Relaxed crystal structures

CrAs (P63/mmc), relaxed in r2SCAN:
{"group": "P6_3/mmc", "cell": {"a": 3.757, "c": 5.467}, "sites": [["Cr", "2a", 0, 0, 0], ["As", "2c", "1/3", "2/3", 0.25]]}

Gd2Al3 (Fdd2), relaxed in r2SCAN:
{"group": "Fdd2", "cell": {"a": 10.097, "b": 15.314, "c": 5.938}, "sites": [["Gd", "16b", 0.0788, 0.1983, 0], ["Al", "8a", 0, 0, 0.2001], ["Al", "16b", 0.075, 0.1221, 0.5046]]}

Gd2Al3 (R-3m), relaxed in r2SCAN:
{"group": "R-3m", "cell": {"a": 5.533, "c": 38.242}, "sites": [["Gd", "6c", 0, 0, 0.1361], ["Gd", "6c", 0, 0, 0.3487], ["Gd", "6c", 0, 0, 0.4379], ["Al", "3a", 0, 0, 0], ["Al", "6c", 0, 0, 0.2151], ["Al", "18h", 0.1665, 0.8335, 0.7268]]}

Fe5Ni3 (P4/mmm), relaxed in r2SCAN:
{"group": "P4/mmm", "cell": {"a": 3.517, "c": 7.388}, "sites": [["Ni", "1a", 0, 0, 0], ["Ni", "1c", 0.5, 0.5, 0], ["Ni", "1d", 0.5, 0.5, 0.5], ["Fe", "1b", 0, 0, 0.5], ["Fe", "4i", 0, 0.5, 0.2409]]}
